Relaxed surfaces of Ca3Se2As2AlLi (P2/m)

Miller indices refer to the conventional cell with roughly a = 7.3 Å, b = 4.2 Å, c = 13.9 Å, beta = 100.0°. A slab's termination, or an adsorbate's site, needn't be the most stable one. Unless it was free, the lattice is the bulk crystal's, which may come from another functional.

A (10-2) slab (8 Al, 16 As, 24 Ca, 8 Li and 16 Se atoms), relaxed in r2SCAN+rVV10 with the first 20 atoms held:
72
Lattice="8.2801 0 0 0 18.3578 0 0 0 25.9257" pbc="T T F"
As 2.07 15.052 11.111
As 6.21 15.052 11.111
As 0 0.012 12.375
As 4.14 0.012 12.375
Ca 2.07 2.146 12.741
Ca 6.21 2.146 12.741
Li 2.07 16.961 12.856
Li 6.21 16.961 12.856
Se 0 4.245 12.963
Se 4.14 4.245 12.963
Ca 2.07 6.329 13.174
Ca 6.21 6.329 13.174
Se 0 8.413 13.385
Se 4.14 8.413 13.385
Li 2.07 14.055 13.492
Li 6.21 14.055 13.492
Ca 2.07 10.512 13.606
Ca 6.21 10.512 13.606
As 0 12.645 13.972
As 4.14 12.645 13.972
Se 0 9.385 7.384
Ca 1.868 11.357 7.815
Ca 6.412 11.357 7.815
Se 4.14 13.181 7.813
Se 0 13.445 7.915
Li 2.068 0.462 8.105
Li 6.212 0.462 8.105
Ca 2.106 15.368 8.236
Ca 6.175 15.368 8.236
As 0 17.449 8.508
As 4.14 17.453 8.496
As 2.068 2.431 9.7
As 6.213 2.431 9.7
Al 0 1.04 10.092
Al 4.14 1.03 10.114
Ca 0 4.596 10.091
Ca 4.14 4.573 10.095
Se 2.094 6.612 10.217
Se 6.186 6.612 10.217
Ca 0 8.662 10.17
Ca 4.14 8.602 10.567
Se 2.107 10.791 10.635
Se 6.173 10.791 10.635
Ca 4.14 12.886 10.844
Al 0 16.473 10.774
Al 4.14 16.497 10.792
Ca 0 12.896 10.909
As 2.046 15.979 15.277
As 6.234 15.979 15.277
Ca 0 18.25 15.291
Al 4.14 14.538 15.566
Al 0 14.552 15.588
Se 2.046 1.879 15.696
Se 6.234 1.879 15.696
Ca 0 3.945 15.825
Ca 4.14 3.926 15.822
Ca 4.14 18.208 15.871
Se 2.079 5.987 16.163
Se 6.202 5.987 16.163
Ca 0 8.019 16.216
Al 4.14 11.55 16.209
Al 0 11.605 16.233
Ca 4.14 8.02 16.252
As 2.056 10.185 16.625
As 6.224 10.185 16.625
As 4.14 13.425 17.806
As 0 13.565 17.881
Ca 2.233 15.506 18.136
Ca 6.047 15.506 18.136
Li 2.048 12.12 18.242
Li 6.232 12.12 18.242
Se 4.14 17.435 18.628

A (10-2) slab (8 Al, 16 As, 24 Ca, 8 Li and 16 Se atoms), relaxed in r2SCAN+rVV10:
72
Lattice="8.2801 0 0 0 18.3578 0 0 0 25.9257" pbc="T T F"
Ca 6.21 2.97 7.588
Se 4.143 4.672 7.636
Se 8.277 4.672 7.636
Li 2.07 10.096 7.937
Li 6.21 10.093 7.934
Ca 2.07 6.602 8.009
Ca 6.21 6.67 8.04
As 0.007 8.755 8.329
As 4.133 8.755 8.329
As 2.07 12.086 9.52
As 6.21 12.083 9.508
Al 0.001 10.669 9.914
Al 4.139 10.669 9.914
Ca 4.146 14.206 9.881
Ca 8.274 14.206 9.881
Se 2.07 16.257 9.966
Se 6.21 16.294 9.957
Se 6.21 2.007 10.267
Ca 0.047 18.289 10.356
Ca 4.094 18.289 10.356
Se 2.07 1.999 10.457
Ca 0.067 4.147 10.554
Ca 4.073 4.147 10.554
Al 4.145 7.749 10.594
Al 8.275 7.749 10.594
As 2.07 6.34 10.917
As 6.21 6.325 10.932
As 0.002 9.66 12.202
As 4.138 9.66 12.202
Ca 2.07 11.738 12.52
Ca 6.21 11.744 12.527
Li 2.07 8.243 12.666
Li 6.21 8.237 12.665
Se 0.011 13.873 12.738
Se 4.129 13.873 12.738
Ca 2.07 15.95 12.972
Ca 6.21 15.954 12.953
Se 4.151 18.031 13.188
Se 8.269 18.031 13.188
Li 2.07 5.31 13.261
Li 6.21 5.303 13.26
Ca 2.07 1.802 13.398
Ca 6.21 1.808 13.405
As 4.142 3.886 13.724
As 8.278 3.886 13.724
As 2.07 7.221 14.994
As 6.21 7.206 15.008
Al 0.005 5.797 15.331
Al 4.135 5.797 15.331
Ca 4.207 9.4 15.372
Ca 8.213 9.4 15.372
Se 6.21 11.547 15.469
Ca 4.187 13.615 15.57
Ca 8.234 13.615 15.57
Se 2.07 11.539 15.658
Al 4.141 2.877 16.011
Al 8.279 2.877 16.011
Se 2.07 15.61 15.969
Se 6.21 15.647 15.96
Ca 0.006 17.698 16.044
Ca 4.134 17.698 16.044
As 2.07 1.463 16.418
As 6.21 1.46 16.405
As 4.147 4.791 17.597
As 8.273 4.791 17.597
Ca 2.07 6.876 17.885
Ca 6.21 6.945 17.917
Li 2.07 3.454 17.992
Li 6.21 3.45 17.988
Se 0.003 8.875 18.29
Se 4.137 8.875 18.29
Ca 2.07 10.576 18.338

A (10-2) slab (4 Al, 8 As, 12 Ca, 4 Li and 8 Se atoms), relaxed in r2SCAN+rVV10 with the first 11 atoms held:
36
Lattice="4.1401 0 0 0 18.3578 0 0 0 25.8185" pbc="T T F"
Ca 0 12.89 10.881
As 2.07 15.052 11.111
As 0 0.012 12.375
Ca 2.07 2.146 12.741
Li 2.07 16.961 12.856
Se 0 4.245 12.963
Ca 2.07 6.329 13.174
Se 0 8.413 13.385
Li 2.07 14.055 13.492
Ca 2.07 10.512 13.606
As 0 12.645 13.972
Se 0 9.278 7.493
Ca 2.07 11.168 7.778
Se 0 13.339 7.953
Li 2.07 0.453 8.101
Ca 2.07 15.286 8.194
As 0 17.451 8.516
As 2.07 2.428 9.735
Al 0 1.04 10.068
Ca 0 4.645 10.054
Ca 0 8.694 10.219
Se 2.07 6.589 10.308
Se 2.07 10.859 10.779
Al 0 16.458 10.758
Ca 0 18.278 15.258
As 2.07 15.991 15.375
Al 0 14.5 15.578
Se 2.07 1.837 15.773
Ca 0 3.95 15.793
Se 2.07 5.96 16.221
Ca 0 7.98 16.186
Al 0 11.532 16.193
As 2.07 10.183 16.676
As 0 13.478 17.899
Ca 2.07 15.359 18.121
Li 2.07 12.052 18.296

A (10-1) slab (8 Al, 16 As, 24 Ca, 8 Li and 16 Se atoms), relaxed in r2SCAN+rVV10:
72
Lattice="8.2801 0 0 0 14.6025 0 0 0 28.7303" pbc="T T F"
Ca 0 14.087 7.701
Se 2.061 12.419 8.055
Se 6.219 12.419 8.055
Li 2.069 5.997 8.468
Li 6.211 5.997 8.468
Ca 4.14 10.594 8.721
Ca 0 10.527 8.781
As 2.076 8.42 9.177
As 6.204 8.42 9.177
As 0 4.873 9.326
As 4.14 4.903 9.339
Ca 2.115 2.869 9.918
Ca 6.165 2.869 9.918
Al 0 7.282 10.064
Al 4.14 7.299 10.077
Se 0 0.833 10.181
Se 4.14 0.856 10.354
Ca 2.126 13.38 10.852
Ca 6.155 13.38 10.852
Se 4.14 11.354 11.533
Se 0 11.385 11.554
Al 0 4.875 11.81
Al 4.14 4.877 11.822
Ca 2.063 9.33 12.082
Ca 6.217 9.33 12.082
As 0 7.238 12.554
As 4.14 7.239 12.57
As 2.062 3.694 12.667
As 6.218 3.694 12.667
Ca 0 1.581 13.233
Ca 4.14 1.57 13.21
Li 2.064 6.122 13.516
Li 6.216 6.122 13.516
Se 2.059 14.195 13.765
Se 6.221 14.195 13.765
Ca 0 12.174 14.365
Ca 4.14 12.176 14.365
Se 2.081 10.155 14.965
Se 6.199 10.155 14.965
Li 2.076 3.626 15.214
Li 6.204 3.626 15.214
Ca 0 8.178 15.52
Ca 4.14 8.167 15.497
As 2.078 6.054 16.064
As 6.202 6.054 16.064
As 0 2.509 16.161
As 4.14 2.51 16.176
Ca 2.077 0.418 16.649
Ca 6.203 0.418 16.649
Al 0 4.871 16.908
Al 4.14 4.873 16.92
Se 0 12.996 17.197
Se 4.14 12.965 17.176
Ca 2.014 10.97 17.879
Ca 6.266 10.97 17.879
Se 0 8.892 18.376
Se 4.14 8.914 18.55
Al 0 2.449 18.654
Al 4.14 2.466 18.666
Ca 2.025 6.879 18.812
Ca 6.255 6.879 18.812
As 0 4.845 19.391
As 4.14 4.875 19.405
As 2.064 1.328 19.553
As 6.216 1.328 19.553
Ca 4.14 13.824 19.949
Ca 0 13.756 20.009
Li 2.071 3.751 20.262
Li 6.209 3.751 20.262
Se 2.079 11.932 20.675
Se 6.201 11.932 20.675
Ca 4.14 10.264 21.029

A (113) slab (8 Al, 16 As, 24 Ca, 8 Li and 16 Se atoms), relaxed in r2SCAN+rVV10:
72
Lattice="8.3681 0 0 4.0608 18.2483 0 0 0 24.6046" pbc="T T F"
As 8.193 14.347 7.532
As 4.107 14.446 7.459
Li 10.386 13.033 7.744
Ca 10.324 16.432 7.833
Ca 6.162 16.563 7.807
Se 8.342 0.342 7.978
Se 4.198 0.352 7.979
Al 6.111 13.395 8.03
Ca 2.068 2.325 8.324
Ca 6.273 2.326 8.342
Se 4.151 4.419 8.426
Se 8.342 4.416 8.435
Li 6.254 10.035 8.474
Ca 2.06 6.387 8.743
Ca 6.214 6.359 8.774
As 4.09 8.702 8.81
As 8.267 8.477 8.928
Al 10.319 9.696 9.058
As 10.421 11.826 10.116
As 6.143 11.987 10.139
Ca 4.053 14.178 10.435
Al 4.17 10.582 10.546
Ca 8.268 14.154 10.472
Li 8.19 10.578 10.607
Se 10.341 16.186 10.747
Se 6.166 16.214 10.762
Ca 4.067 18.241 10.918
Ca 8.251 18.243 10.932
Se 2.086 2.097 11.211
Se 6.283 2.081 11.231
Li 4.162 7.678 11.234
Al 8.292 7.645 11.309
Ca 4.169 4.109 11.396
Ca 8.364 4.132 11.413
As 6.257 6.237 11.708
As 2.012 6.355 11.679
As 8.369 9.531 12.925
As 4.123 9.649 12.896
Ca 6.211 11.777 13.209
Ca 10.385 11.755 13.191
Al 2.089 8.241 13.296
Li 6.218 8.209 13.371
Se 4.098 13.805 13.373
Se 8.294 13.789 13.393
Ca 6.19 15.891 13.672
Ca 10.374 15.894 13.687
Se 8.276 17.92 13.843
Se 4.1 17.949 13.858
Li 2.191 5.308 13.998
Ca 2.113 1.733 14.132
Al 6.21 5.304 14.058
Ca 6.327 1.708 14.17
As 4.238 3.899 14.465
As 8.328 4.06 14.488
Al 8.429 6.191 15.546
As 2.114 7.409 15.677
As 6.291 7.184 15.795
Ca 4.167 9.527 15.83
Ca 8.321 9.499 15.862
Li 4.126 5.851 16.13
Se 6.23 11.467 16.179
Se 10.407 11.47 16.17
Ca 4.108 13.56 16.263
Ca 8.313 13.561 16.281
Al 4.27 2.492 16.575
Se 6.182 15.534 16.626
Se 10.407 15.544 16.626
Ca 8.28 17.572 16.797
Ca 4.117 17.702 16.772
Li 8.363 2.854 16.861
As 6.274 1.44 17.145
As 2.188 1.54 17.073

A (001) slab (2 Al, 4 As, 6 Ca, 2 Li and 4 Se atoms), relaxed in r2SCAN+rVV10:
18
Lattice="4.1401 0 0 0 7.2722 0 0 0 27.0478" pbc="T T F"
Li 2.07 6.154 7.4
Al 0 2.281 7.84
As 2.07 3.598 8.091
As 0 7.269 8.292
Ca 2.07 1.135 10.143
Ca 0 4.893 10.077
Se 0 2.443 11.805
Se 2.07 6.031 11.826
Ca 0 0 13.524
Ca 2.07 3.636 13.524
Se 2.07 1.241 15.221
Se 0 4.829 15.243
Ca 2.07 6.138 16.905
Ca 0 2.379 16.971
As 0 0.003 18.756
As 2.07 3.674 18.957
Al 0 4.991 19.208
Li 2.07 1.119 19.647
